Relaxed structures: IrPb on amorphous SiO2

The learned potential PET-MAD made the oxide and the electrode by melting and quenching. DFT then relaxed the atoms toward forces of 0.1 eV/Å.

A periodic stack of oxide and electrode (Ir28O68Pb27Si34), relaxed in r2SCAN:
157
Lattice="10.5 0 0 0 10.5 0 0 0 27.0584" pbc="T T T"
O 6.779 6.76 0.073
O 5.214 4.608 0.348
Si 3.388 7.747 0.429
Si 5.037 3.05 0.74
O 6.542 2.447 0.848
O 9.206 3.225 0.822
Si 0.11 4.059 0.941
Si 5.766 5.964 1.038
O 7.103 9.226 1.102
O 1.416 3.149 1.247
O 4.51 6.949 1.279
O 2.675 8.775 1.436
Si 7.985 2.476 1.605
O 8.433 0.941 1.82
O 2.348 0.852 1.945
O 4.05 2.941 2.031
Si 2.502 2.434 2.208
O 10.407 5.096 2.166
Si 7.867 10.003 2.294
O 6.593 5.573 2.376
Si 2.439 9.871 2.58
O 9.085 9.056 2.736
O 7.676 3.215 3.021
O 1.091 9.479 3.352
O 6.859 10.254 3.533
Si 7.249 4.682 3.563
O 2.172 2.801 3.745
Si 10.183 5.572 3.691
O 3.63 9.918 3.678
O 0.015 7.132 3.789
Si 10.26 8.703 3.776
O 8.626 5.339 4.127
O 4.664 6.819 4.287
O 6.078 4.547 4.698
O 0.769 4.85 4.655
O 10.412 1.2 4.799
Si 1.983 3.838 4.967
Si 6.619 10.168 5.129
Si 4.785 5.417 5.157
O 3.408 4.576 5.25
O 9.805 9.164 5.266
Si 3.746 10.204 5.268
O 5.209 0.416 5.493
O 6.399 8.587 5.518
Si 5.027 7.717 5.638
Si 9.535 0.176 5.781
O 2.465 0.519 5.801
O 7.919 0.336 5.881
Si 1.085 1.356 5.984
O 3.831 8.748 6.011
O 1.522 2.896 6.221
O 5.108 6.318 6.536
O 0.036 0.601 7.051
Pb 1.153 7.246 8.613
Pb 7.541 6.049 8.678
Pb 5.672 2.04 9.026
Pb 3.641 5.199 9.127
Pb 5.924 8.914 9.283
Pb 9.225 9.199 9.278
Pb 8.831 2.833 9.423
Pb 2.899 10.044 9.499
Ir 7.643 0.516 10.517
Ir 5.547 6.348 10.716
Ir 2.942 7.557 10.79
Pb 2.632 2.18 11.115
Ir 7.431 4.668 11.105
Pb 10.401 5.242 11.055
Ir 5.054 3.723 11.168
Ir 0.4 8.063 11.236
Ir 5.04 0.519 11.281
Pb 10.282 0.277 12.012
Pb 8.063 7.407 11.959
Ir 4.948 8.495 12.016
Ir 2.62 9.794 12.301
Pb 7.582 2.33 12.496
Pb 3.182 5.474 12.525
Ir 4.657 2.333 13.317
Ir 7.907 4.988 13.582
Ir 5.731 6.531 13.58
Pb 0.702 8.033 13.938
Ir 4.831 10.295 13.863
Pb 0.139 4.125 14.089
Pb 7.775 9.6 14.145
Ir 3.453 7.919 14.157
Pb 1.999 1.163 14.385
Ir 9.612 1.528 14.627
Ir 3.053 3.896 14.715
Ir 6.681 1.553 14.895
Ir 5.782 4.092 14.932
Ir 1.763 6.04 15.539
Ir 5.595 8.347 15.609
Ir 8.24 3.579 15.74
Ir 4.35 6.044 15.841
Ir 7.144 6.214 15.779
Ir 4.395 2.037 16.029
Ir 3.433 9.902 16.048
Pb 10.47 9.798 16.404
Pb 9.689 6.43 16.499
Ir 7.917 8.677 16.828
Ir 8.249 1.018 16.896
Ir 5.866 10.486 16.893
Pb 10.417 2.694 17.28
Pb 3.064 4.151 17.535
Pb 2.558 7.787 17.568
Pb 6.462 3.225 17.808
Pb 5.769 6.994 18.155
Pb 3.632 0.747 18.428
Pb 7.425 10.191 19.145
O 10.345 7.059 19.846
O 0.752 1.654 20.482
O 0.219 4.405 20.658
O 1.477 9.409 20.754
Si 0.43 8.143 20.976
Si 10.237 5.902 21.056
Si 0.154 2.923 21.346
Si 1.427 0.449 21.395
O 9.12 2.58 21.647
O 9.591 8.827 21.59
O 8.756 5.795 21.73
O 2.761 1.188 22.009
O 0.752 6.849 21.991
O 6.579 2.418 22.281
O 3.608 6.497 22.379
O 6.404 6.924 22.46
O 8.246 0.233 22.62
Si 8.075 1.818 22.598
O 0.425 0.27 22.677
O 1.014 3.003 22.727
O 3.436 3.865 22.752
Si 9.588 9.869 22.818
Si 7.717 6.083 22.946
Si 2.544 2.511 22.978
Si 4.953 7.024 23.185
Si 3.374 5.302 23.521
O 7.104 4.737 23.573
Si 6.684 3.212 23.739
O 4.756 8.517 23.75
O 8.061 2.398 24.147
O 8.473 6.844 24.146
O 4.722 5.839 24.334
O 9.65 9.178 24.251
O 2.893 2.033 24.481
O 5.403 2.916 24.638
O 2.147 5.284 24.579
O 4.82 0.312 24.966
Si 9.47 7.773 25.008
Si 4.335 1.823 25.183
O 0.392 7.073 25.203
Si 5.013 9.232 25.175
O 6.531 8.934 25.633
Si 1.348 5.95 25.836
O 4.01 8.634 26.287
O 8.862 8.113 26.467
O 0.444 4.853 26.623
O 4.199 2.172 26.738
O 2.353 6.664 26.883
Si 7.312 8.264 26.878

A periodic stack of oxide and electrode (Ir28O68Pb27Si34), relaxed in r2SCAN:
157
Lattice="10.5 0 0 0 10.5 0 0 0 28.015" pbc="T T T"
O 4.418 2.221 0.1
O 7.354 9.09 0.711
Si 8.749 8.263 0.827
Si 5.863 9.593 1.024
O 2.304 1 1.053
O 9.725 9.374 1.434
Si 4.964 2.029 1.604
O 5.719 0.602 1.697
O 8.982 6.928 1.749
O 5.378 8.423 2.007
O 5.588 3.451 2.178
O 0.157 1.046 2.276
O 3.303 5.078 2.441
O 1.117 6.71 2.355
Si 1.747 1.391 2.562
O 3.64 2.305 2.645
Si 9.684 10.37 2.685
Si 10.076 6.324 2.807
Si 4.198 3.855 3.012
O 10.024 4.707 2.955
O 8.22 0.467 3.155
Si 2.48 6.318 3.156
O 1.325 2.826 3.291
O 3.512 7.527 3.414
Si 5.043 8.039 3.513
O 2.304 0.248 3.61
Si 10.463 3.477 3.933
O 10.245 9.577 3.979
O 9.087 2.661 4.229
O 6.008 6.936 4.26
O 9.71 6.894 4.271
O 5.269 9.391 4.39
Si 8.127 1.38 4.522
O 4.403 4.111 4.566
O 1.984 5.918 4.622
O 6.577 1.78 4.928
Si 2.578 0.22 5.21
O 3.703 1.417 5.376
O 0.511 3.907 5.412
Si 10.156 9.997 5.54
O 8.875 0.508 5.7
O 1.083 0.234 5.907
Si 5.246 1.645 5.927
Si 1.405 5.157 5.908
Si 6.35 6.787 5.87
Si 9.559 7.05 5.866
O 3.314 9.447 5.96
Si 4.954 9.398 5.995
Si 4.383 4.376 6.172
O 7.962 6.685 6.167
O 9.864 8.592 6.316
O 5.48 5.54 6.445
O 0.254 6.146 6.585
O 5.686 8.096 6.608
O 5.54 0.238 6.705
O 2.827 4.692 6.651
O 5.045 3.01 6.794
Pb 2.508 7.614 8.921
Pb 10.002 0.003 9.092
Pb 0.915 2.927 9.535
Pb 7.646 8.213 9.556
Pb 3.391 0.322 9.768
Pb 8.242 4.279 9.859
Pb 5.251 6.513 10.156
Pb 6.845 0.666 10.272
Pb 5.293 3.36 10.589
Ir 1.306 9.194 10.847
Pb 10.088 6.904 10.892
Pb 2.448 5.297 11.073
Ir 9.162 1.995 11.291
Ir 3.821 8.458 11.483
Ir 0.989 0.996 11.59
Ir 9.237 9.765 11.713
Ir 2.901 2.623 11.764
Ir 7.411 6.134 11.94
Ir 6.719 8.96 12.13
Ir 7.507 3.473 12.562
Pb 4.455 0.207 12.841
Ir 7.679 0.865 13.223
Pb 0.361 3.411 13.175
Pb 1.791 7.849 13.213
Ir 8.754 7.828 13.373
Pb 4.997 7.217 13.554
Ir 8.958 5.266 13.834
Pb 4.48 3.317 13.863
Pb 10.435 0.244 14.069
Ir 6.424 5.148 14.358
Ir 6.941 9.248 14.783
Ir 5.795 1.136 15.068
Ir 7.874 3.043 15.084
Ir 0.21 6.79 15.077
Ir 8.092 6.865 15.691
Ir 3.015 7.098 15.814
Ir 1.531 9.175 15.812
Ir 4.354 9.534 15.758
Ir 10.382 2.356 15.913
Ir 8.209 0.724 16.045
Pb 2.604 1.175 16.047
Ir 9.401 8.959 15.981
Ir 4.312 4.923 16.059
Pb 1.72 4.454 16.266
Ir 5.622 7.251 16.358
Ir 9.545 4.82 16.464
Ir 6.872 4.782 16.855
Pb 5.189 2.509 17.417
Pb 6.691 9.572 17.715
Pb 0.51 7.174 17.812
Pb 10.471 0.226 17.877
Pb 3.408 8.613 18.144
Pb 8.452 2.782 18.255
Pb 8.062 6.542 18.552
Pb 4.852 5.631 18.664
O 8.644 9.579 20.557
O 1.038 8.742 21.126
O 6.589 8.04 21.381
Si 10.094 9.445 21.409
O 10.483 0.5 21.61
O 3.842 8.547 21.686
O 2.278 6.522 21.786
Si 7.784 9.044 21.876
Si 2.266 8.128 22.005
O 4.849 6.114 22.08
Si 5.19 7.712 22.168
O 0.6 2.855 22.509
O 9.246 8.623 22.589
O 2.879 4.201 22.71
Si 3.386 5.727 22.686
Si 0.116 1.376 22.932
O 7.053 9.98 23.013
Si 1.453 3.879 23.427
O 1.992 8.412 23.59
O 5.481 8.08 23.721
O 0.594 5.224 23.773
O 9.293 1.302 23.929
O 1.048 0.616 24.07
O 3.403 6.324 24.205
Si 6.369 9.289 24.339
O 1.756 3.167 24.838
Si 2.585 7.571 24.864
Si 10.261 0.635 25.111
O 9.474 6.889 25.059
Si 0.232 5.876 25.234
O 5.364 10.232 25.197
O 7.508 8.663 25.303
O 9.886 9.656 25.622
O 1.426 6.86 25.745
Si 9.005 8.281 25.782
O 3.429 8.54 25.831
Si 0.89 3.139 26.205
O 0.09 4.575 26.249
O 10.456 1.785 26.254
Si 4.214 9.871 26.307
O 3.148 0.579 26.551
O 9.096 7.862 27.334
O 1.992 2.938 27.364
Si 2.926 1.669 27.742
O 4.965 9.578 27.707
